Relaxed structures: P213 PdGa(100) on Pnma NiSi(001)

2 cells of PdGa(100) on 3 of NiSi(001), with [010] along [100]; the film is strained by +4.5% and +2.1% in the plane and −2.8% along its normal. The learned potential PET-MAD placed the film on the substrate, for up to three pairs of terminations. DFT then relaxed up to 6 Å on each side of the interface, with the rest of the substrate held and the rest of the film rigid, and the same atoms of each slab alone.

The interface (20 Ga, 30 Ni, 20 Pd and 30 Si atoms), relaxed in r2SCAN+rVV10:
100
Lattice="0 5.109 0 -9.9855 0 0 0 0 38.4" pbc="T T F"
Si -7.488 0.936 7.137
Si -4.159 0.936 7.137
Si -0.831 0.936 7.137
Ni -9.154 2.421 7.554
Ni -5.825 2.421 7.554
Ni -2.497 2.421 7.554
Ni -9.153 5.022 8.216
Ni -5.824 5.022 8.216
Ni -2.496 5.022 8.216
Si -7.489 3.463 8.691
Si -4.161 3.463 8.691
Si -0.832 3.463 8.691
Si -9.153 1.612 9.709
Si -5.825 1.612 9.709
Si -2.496 1.612 9.709
Ni -7.489 0.024 10.264
Ni -4.161 0.024 10.264
Ni -0.832 0.024 10.264
Ni -7.489 2.599 10.924
Ni -4.161 2.599 10.924
Ni -0.832 2.599 10.924
Si -9.153 4.193 11.521
Si -5.824 4.193 11.521
Si -2.496 4.193 11.521
Si -7.489 0.914 12.435
Si -4.161 0.914 12.435
Si -0.832 0.914 12.435
Ni -9.153 2.513 13.024
Ni -5.825 2.513 13.024
Ni -2.496 2.513 13.024
Ni -9.153 5.068 13.707
Ni -5.825 5.068 13.707
Ni -2.496 5.068 13.707
Si -7.489 3.469 14.295
Si -4.161 3.469 14.295
Si -0.832 3.469 14.295
Si -9.148 1.641 15.203
Si -5.852 1.648 15.231
Si -2.462 1.631 15.242
Ni -7.505 0.022 15.849
Ni -0.786 0.035 15.848
Ni -4.185 0.06 15.787
Ni -4.148 2.63 16.437
Ni -7.54 2.56 16.5
Ni -0.773 2.58 16.486
Si -2.494 4.247 17.043
Si -5.842 4.164 17.062
Si -9.137 4.168 17.169
Si -4.166 1.014 17.94
Si -7.469 0.885 18.098
Si -0.855 0.89 18.098
Ni -5.881 2.493 18.547
Ni -2.382 2.552 18.451
Ni -9.188 2.499 18.713
Ni -2.704 0.004 19.256
Ni -9.166 5.012 19.328
Ni -5.596 4.97 19.259
Si -4.096 3.318 19.659
Si -7.419 3.668 19.817
Si -0.948 3.7 19.787
Pd -7.342 1.401 20.641
Ga -4.818 1.141 21.134
Ga -9.932 1.286 21.111
Pd -2.459 2.165 21.107
Ga -2.452 4.772 21.878
Pd -9.95 3.739 22.01
Pd -4.857 3.694 21.978
Ga -7.423 4.426 22.181
Pd -6.019 1.155 23.362
Pd -1.004 1.171 23.42
Ga -8.437 2.1 23.416
Ga -3.442 2.215 23.513
Ga -0.99 3.841 24.345
Ga -5.902 3.769 24.358
Pd -8.543 4.793 24.4
Pd -3.514 4.868 24.369
Ga -9.951 1.273 25.844
Ga -4.999 1.252 25.832
Pd -7.428 2.273 25.768
Pd -2.411 2.268 25.774
Ga -7.49 4.708 26.71
Ga -2.497 4.708 26.71
Pd -9.937 3.729 26.769
Pd -4.944 3.729 26.769
Pd -5.997 1.185 28.134
Pd -1.004 1.185 28.134
Ga -8.459 2.166 28.204
Ga -3.466 2.166 28.204
Ga -5.984 3.792 29.03
Ga -0.992 3.792 29.03
Pd -8.478 4.843 29.053
Pd -3.485 4.843 29.053
Pd -7.448 2.238 30.517
Pd -2.455 2.238 30.517
Ga -9.971 1.31 30.73
Ga -4.978 1.31 30.73
Pd -9.889 3.831 31.282
Pd -4.897 3.831 31.282
Ga -7.315 4.73 31.343
Ga -2.322 4.73 31.343

The strained slab of P213 PdGa(100) alone (20 Ga and 20 Pd atoms), relaxed in r2SCAN+rVV10:
40
Lattice="0 5.109 0 -9.9855 0 0 0 0 24" pbc="T T F"
Ga -9.769 1.22 6.955
Ga -4.777 1.22 6.956
Pd -7.354 2.13 6.994
Pd -2.361 2.129 6.993
Ga -7.42 4.633 7.511
Ga -2.427 4.633 7.511
Pd -9.894 3.738 7.706
Pd -4.901 3.738 7.706
Pd -5.966 1.108 9.201
Pd -0.973 1.108 9.201
Ga -8.431 2.224 9.245
Ga -3.438 2.224 9.244
Ga -5.931 3.791 10.024
Ga -0.938 3.792 10.024
Pd -8.472 4.819 10.093
Pd -3.479 4.819 10.093
Pd -7.382 2.277 11.514
Pd -2.389 2.277 11.514
Ga -9.926 1.249 11.565
Ga -4.934 1.249 11.565
Ga -7.457 4.718 12.425
Ga -2.465 4.718 12.425
Pd -9.904 3.739 12.484
Pd -4.911 3.739 12.484
Pd -5.964 1.195 13.85
Pd -0.971 1.195 13.85
Ga -8.427 2.176 13.92
Ga -3.434 2.176 13.92
Ga -5.952 3.802 14.746
Ga -0.959 3.802 14.746
Pd -8.445 4.853 14.769
Pd -3.453 4.853 14.769
Pd -7.415 2.248 16.233
Pd -2.422 2.248 16.233
Ga -9.938 1.319 16.445
Ga -4.946 1.319 16.445
Pd -9.857 3.841 16.997
Pd -4.864 3.841 16.997
Ga -7.282 4.74 17.058
Ga -2.289 4.74 17.058
